Relaxed surfaces of MnPt8 (I4/mmm)

Miller indices refer to the conventional cell with roughly a = 8.4 Å, c = 3.9 Å. A slab's termination, or an adsorbate's site, needn't be the most stable one. Unless it was free, the lattice is the bulk crystal's, which may come from another functional.

A (301) slab (5 Mn and 40 Pt atoms, net moment 27.1 μB), relaxed in r2SCAN:
45
Lattice="8.3297 0 0 4.1612 7.2158 0 0 0 23.3968" pbc="T T F"
Mn 5.543 3.202 7.106
Pt 8.314 3.209 7.149
Pt 6.933 5.599 7.149
Pt 1.396 0.807 7.168
Pt 4.137 0.802 7.158
Pt 6.938 0.808 7.216
Pt 2.761 3.183 7.158
Pt 4.166 5.607 7.216
Pt 9.688 5.597 7.2
Mn 2.77 1.6 9.374
Pt 5.511 1.618 9.396
Pt 4.155 3.965 9.396
Pt 6.92 3.997 9.407
Pt 8.351 1.594 9.466
Pt 9.729 3.987 9.489
Pt 5.553 6.438 9.466
Pt 8.314 6.436 9.489
Pt 11.101 6.413 9.519
Pt 4.149 2.397 11.636
Mn 0 0 11.698
Pt 2.742 0.017 11.656
Pt 1.385 2.367 11.656
Pt 6.951 2.387 11.698
Pt 5.54 4.829 11.698
Pt 11.106 4.849 11.741
Pt 9.749 7.199 11.741
Pt 8.342 4.819 11.761
Pt 1.39 0.803 13.877
Pt 4.176 0.78 13.908
Pt 6.938 0.778 13.93
Pt 2.762 3.228 13.908
Pt 4.14 5.622 13.93
Pt 5.571 3.218 13.99
Pt 8.336 3.25 14.001
Pt 6.98 5.597 14.001
Mn 9.721 5.615 14.022
Pt 2.803 1.619 16.197
Pt 5.558 1.617 16.248
Pt 8.325 1.609 16.181
Pt 4.177 4.007 16.248
Pt 9.729 4.032 16.238
Pt 5.553 6.408 16.181
Pt 8.354 6.414 16.238
Pt 11.094 6.409 16.229
Mn 6.948 4.014 16.291

A (110) slab (2 Mn and 16 Pt atoms, net moment 10.5 μB), relaxed in r2SCAN:
18
Lattice="3.9249 0 0 1.9625 5.8925 0 0 0 24.0599" pbc="T T F"
Pt 1.962 0 7.184
Pt 3.925 1.942 7.211
Pt 1.962 3.95 7.211
Mn 0 0 9.06
Pt 1.962 1.925 9.097
Pt 3.925 3.968 9.097
Pt 1.962 0 11.006
Pt 3.925 1.937 11.03
Pt 1.962 3.955 11.03
Pt 1.962 1.937 13.029
Pt 3.925 3.955 13.029
Pt 0 0 13.054
Mn 1.962 0 15
Pt 3.925 1.925 14.963
Pt 1.962 3.968 14.963
Pt 1.962 1.942 16.849
Pt 3.925 3.95 16.849
Pt 0 0 16.876

A (001) slab (6 Mn and 48 Pt atoms, net moment 30.7 μB), relaxed in r2SCAN:
54
Lattice="8.3333 0 0 0 8.3333 0 0 0 24.0923" pbc="T T F"
Mn 0 0 7.123
Pt 2.806 0 7.226
Pt 5.527 0 7.226
Pt 0 2.806 7.226
Pt 2.81 2.81 7.177
Pt 5.523 2.81 7.177
Pt 0 5.527 7.226
Pt 2.81 5.523 7.177
Pt 5.523 5.523 7.177
Pt 1.364 1.364 9.061
Pt 4.167 1.442 9.149
Pt 6.969 1.364 9.061
Pt 1.442 4.167 9.149
Mn 4.167 4.167 9.086
Pt 6.891 4.167 9.149
Pt 4.167 6.891 9.149
Pt 1.364 6.969 9.061
Pt 6.969 6.969 9.061
Mn 0 0 11.029
Pt 2.741 0 11.053
Pt 5.592 0 11.053
Pt 0 2.741 11.053
Pt 2.808 2.808 11.089
Pt 5.526 2.808 11.089
Pt 2.808 5.526 11.089
Pt 5.526 5.526 11.089
Pt 0 5.592 11.053
Pt 1.359 1.359 13.003
Pt 4.167 1.425 13.04
Pt 6.974 1.359 13.003
Pt 1.425 4.167 13.04
Pt 6.908 4.167 13.04
Pt 4.167 6.908 13.04
Pt 1.359 6.974 13.003
Pt 6.974 6.974 13.003
Mn 4.167 4.167 13.063
Pt 2.725 0 14.943
Pt 5.609 0 14.943
Pt 0 2.725 14.943
Pt 0 5.609 14.943
Mn 0 0 15.007
Pt 2.803 2.803 15.032
Pt 5.531 2.803 15.032
Pt 2.803 5.531 15.032
Pt 5.531 5.531 15.032
Pt 1.356 1.356 16.915
Pt 4.167 1.36 16.866
Pt 6.977 1.356 16.915
Pt 1.36 4.167 16.866
Pt 6.973 4.167 16.866
Pt 1.356 6.977 16.915
Pt 4.167 6.973 16.866
Pt 6.977 6.977 16.915
Mn 4.167 4.167 16.969

A (411) slab (6 Mn and 48 Pt atoms, net moment 31.9 μB), relaxed in r2SCAN:
54
Lattice="8.3297 0 0 1.3943 9.1052 0 0 0 24.4498" pbc="T T F"
Pt 4.181 2.141 7.304
Pt 1.389 2.169 7.323
Pt 6.907 2.173 7.296
Mn 1.386 9.023 7.73
Pt 4.156 8.997 7.75
Pt 6.944 9.001 7.767
Pt 2.76 6.758 8.304
Pt 5.528 6.758 8.348
Pt 8.354 6.771 8.386
Pt 4.162 4.445 8.8
Pt 1.385 4.47 8.844
Pt 6.925 4.456 8.865
Mn 5.547 2.126 9.541
Pt 8.288 2.131 9.568
Pt 2.8 2.155 9.595
Pt 2.764 8.88 10.133
Pt 8.335 8.911 10.13
Pt 5.575 8.911 10.203
Pt 1.407 6.526 10.766
Pt 4.156 6.521 10.759
Pt 6.944 6.55 10.8
Mn 2.773 4.248 11.268
Pt 5.52 4.226 11.257
Pt 8.357 4.281 11.347
Pt 1.397 1.938 11.914
Pt 6.918 1.915 11.879
Pt 4.169 1.952 11.877
Pt 1.392 8.646 12.536
Pt 6.949 8.632 12.572
Pt 4.2 8.668 12.571
Pt 2.761 6.302 13.103
Mn 8.345 6.336 13.182
Pt 5.598 6.358 13.193
Pt 4.174 4.034 13.65
Pt 1.382 4.058 13.683
Pt 6.962 4.063 13.691
Pt 5.543 1.673 14.246
Pt 2.784 1.673 14.32
Pt 8.354 1.704 14.317
Pt 8.319 8.428 14.855
Pt 2.83 8.453 14.882
Mn 5.571 8.458 14.908
Pt 1.404 6.113 15.606
Pt 4.194 6.128 15.585
Pt 6.956 6.138 15.65
Pt 2.764 3.812 16.064
Pt 5.591 3.825 16.102
Pt 8.358 3.826 16.146
Mn 1.402 1.561 16.72
Pt 4.175 1.583 16.682
Pt 6.962 1.587 16.7
Pt 1.4 8.415 17.126
Pt 6.937 8.442 17.146
Pt 4.211 8.41 17.154

A (211) slab (8 Mn and 64 Pt atoms, net moment 44.1 μB), relaxed in r2SCAN:
72
Lattice="6.2107 0 0 2.4901 16.2385 0 0 0 25.0902" pbc="T T F"
Mn 6.092 0.022 7.315
Pt 5.444 2.685 7.371
Pt 3.567 10.819 7.417
Pt 3.676 0.834 8.074
Pt 3.052 3.545 8.12
Pt 1.835 8.969 8.147
Pt 7.393 11.666 8.14
Pt 2.417 6.286 8.213
Pt 6.801 14.393 8.156
Pt 5.556 9.812 8.834
Pt 4.315 15.229 8.842
Pt 1.229 1.699 8.856
Pt 6.822 4.41 8.874
Pt 6.189 7.146 8.933
Pt 4.958 12.538 8.905
Pt 3.784 8.013 9.748
Pt 4.403 5.26 9.756
Pt 2.528 13.375 9.77
Mn 4.952 2.56 9.879
Mn 3.094 10.689 9.909
Pt 8.093 16.12 9.86
Pt 3.106 0.723 10.764
Pt 2.521 3.438 10.763
Pt 1.895 6.11 10.819
Pt 7.474 8.843 10.78
Pt 6.854 11.551 10.782
Pt 6.219 14.229 10.809
Pt 0.602 1.572 11.626
Pt 6.173 4.271 11.61
Pt 4.944 9.688 11.619
Pt 4.298 12.394 11.635
Pt 5.557 6.95 11.655
Pt 3.699 15.069 11.67
Pt 4.359 2.451 12.502
Mn 3.741 5.122 12.548
Pt 2.479 10.566 12.523
Mn 8.07 13.245 12.543
Pt 3.122 7.801 12.568
Pt 7.452 15.916 12.589
Pt 1.901 3.298 13.421
Pt 6.254 11.416 13.435
Pt 2.509 0.556 13.464
Pt 1.302 5.973 13.456
Pt 6.867 8.679 13.472
Pt 5.638 14.096 13.48
Pt 6.215 1.405 14.326
Pt 5.592 4.138 14.281
Pt 4.957 6.815 14.308
Pt 4.337 9.524 14.31
Pt 3.705 12.257 14.272
Pt 3.079 14.928 14.327
Pt 3.718 2.247 15.231
Mn 2.507 7.678 15.181
Mn 6.859 15.807 15.211
Pt 3.072 4.992 15.32
Pt 1.816 10.353 15.342
Pt 7.408 13.107 15.334
Pt 1.881 0.429 16.234
Pt 1.285 3.137 16.249
Pt 6.853 5.829 16.185
Pt 5.622 11.22 16.157
Pt 4.989 13.957 16.217
Pt 6.255 8.555 16.256
Pt 5.01 3.974 16.934
Pt 4.418 6.701 16.95
Pt 3.765 9.398 16.943
Pt 3.184 12.08 16.877
Pt 5.645 1.294 17.016
Pt 2.548 14.822 16.971
Pt 2.033 7.548 17.673
Pt 6.367 15.682 17.719
Mn 3.228 2.106 17.775

A (211) slab (4 Mn and 32 Pt atoms, net moment 22.1 μB), relaxed in r2SCAN with the first 12 atoms held:
36
Lattice="6.2107 0 0 -1.8603 8.1193 0 0 0 24.2243" pbc="T T F"
Pt 3.762 0.862 10.777
Pt 3.126 3.55 10.788
Pt 2.506 6.286 10.76
Pt 1.208 1.7 11.661
Pt 0.604 4.395 11.679
Pt -0.016 7.131 11.651
Pt 3.73 8.002 12.545
Mn 4.971 2.562 12.571
Pt 4.35 5.241 12.596
Pt 3.126 0.729 13.462
Pt 2.522 3.424 13.48
Pt 1.886 6.112 13.49
Mn -0.657 5.547 7.231
Pt 0.532 0.158 7.336
Pt -0.064 2.828 7.27
Pt 4.329 0.992 8.079
Pt 3.769 3.737 8.092
Pt 3.139 6.415 8.057
Pt 1.293 4.579 8.834
Pt 0.659 7.263 8.818
Pt 1.91 1.862 8.921
Pt -1.187 5.473 9.841
Mn 0.009 0.003 9.881
Pt -0.578 2.691 9.924
Pt 0.585 1.568 14.279
Pt -0.058 4.254 14.318
Pt -0.668 6.96 14.317
Pt 4.308 2.435 15.364
Mn 3.716 5.119 15.357
Pt 3.069 7.774 15.39
Pt 1.895 3.296 16.136
Pt 2.554 0.579 16.166
Pt 1.307 5.963 16.199
Pt 0.099 1.405 16.885
Pt -0.512 4.19 16.928
Pt -1.129 6.842 16.931
